Relaxed structures: Cmc21 WP2(111) on Cmc21 MoP2(111)

1 cell of WP2(111) on 1 of MoP2(111), with [1-10] along [1-10]; the film is strained by +0.4% and +0.1% in the plane and +0.0% along its normal. The learned potential PET-MAD placed the film on the substrate, for up to three pairs of terminations. DFT then relaxed up to 6 Å on each side of the interface, with the rest of the substrate held and the rest of the film rigid, and the same atoms of each slab alone.

The interface (10 Mo, 40 P and 10 W atoms), relaxed in r2SCAN+rVV10:
60
Lattice="5.8099 0 0 0.857 5.8416 0 0 0 38.4" pbc="T T F"
P 3.014 1.026 6.91
Mo 3.128 3.263 7.467
P 5.23 4.483 7.747
P 2.35 5.564 7.806
Mo 5.096 0.909 8.151
P 0.838 2.858 8.189
P 3.752 2.503 9.529
Mo 3.937 4.959 9.857
P 5.275 0.139 10.387
P 2.33 1.331 10.645
Mo 5.953 2.531 10.66
P 1.732 4.42 10.864
P 4.636 4.088 12.058
Mo 3.948 0.7 12.429
P 0.317 1.738 12.996
P 3.223 2.952 13.217
Mo 1.005 4.115 13.241
P 1.73 0.187 13.473
P 5.491 5.671 14.647
Mo 4.803 2.28 15.023
P 1.17 3.321 15.582
P 4.076 4.53 15.808
Mo 1.861 5.698 15.836
P 2.587 1.767 16.063
P 5.494 1.409 17.237
Mo 5.661 3.861 17.613
P 2.029 4.901 18.178
P 4.079 0.268 18.401
Mo 1.86 1.437 18.427
P 3.447 3.344 18.657
P 0.544 2.997 19.837
W 6.526 5.446 20.209
P 2.039 0.647 20.776
P 4.941 1.855 21.002
W 2.723 3.024 21.022
P 4.312 4.932 21.256
P 1.407 4.587 22.437
W 0.726 1.203 22.81
P 2.909 2.24 23.378
P 5.806 3.45 23.606
W 3.59 4.623 23.622
P 4.325 0.684 23.863
P 1.417 0.34 25.04
W 1.589 2.796 25.413
P 3.772 3.834 25.984
W 3.603 0.374 26.228
P 0.866 5.044 26.209
P 5.186 2.283 26.464
P 2.265 1.921 27.638
W 2.446 4.373 27.999
P 4.636 5.398 28.566
P 0.846 0.772 28.795
W 4.43 1.936 28.823
P 6.055 3.822 28.999
P 3.099 3.535 30.373
W 2.383 0.129 30.533
W 5.384 3.522 31.182
P 4.545 1.169 31.262
P 1.587 2.307 31.352
P 1.073 5.414 31.546

The strained slab of Cmc21 WP2(111) alone (20 P and 10 W atoms), relaxed in r2SCAN+rVV10:
30
Lattice="5.8099 0 0 0.857 5.8416 0 0 0 25.6" pbc="T T F"
P 0.688 3.12 6.911
W 6.583 5.336 7.579
P 2.01 0.698 7.85
P 4.928 1.802 7.815
W 2.684 3.008 8.215
P 4.3 4.951 8.318
P 1.366 4.589 9.651
W 0.729 1.219 9.945
P 2.905 2.239 10.496
P 5.764 3.414 10.758
W 3.572 4.638 10.771
P 4.318 0.681 10.986
P 1.405 0.353 12.172
W 1.582 2.798 12.546
P 3.765 3.836 13.116
P 0.859 5.047 13.341
W 3.595 0.377 13.36
P 5.178 2.285 13.596
P 2.257 1.923 14.77
W 2.439 4.376 15.131
P 4.629 5.4 15.698
P 0.839 0.774 15.927
W 4.423 1.938 15.956
P 6.048 3.824 16.131
P 3.092 3.537 17.506
W 2.376 0.131 17.665
W 5.377 3.524 18.314
P 4.538 1.171 18.394
P 1.58 2.31 18.484
P 1.066 5.417 18.678
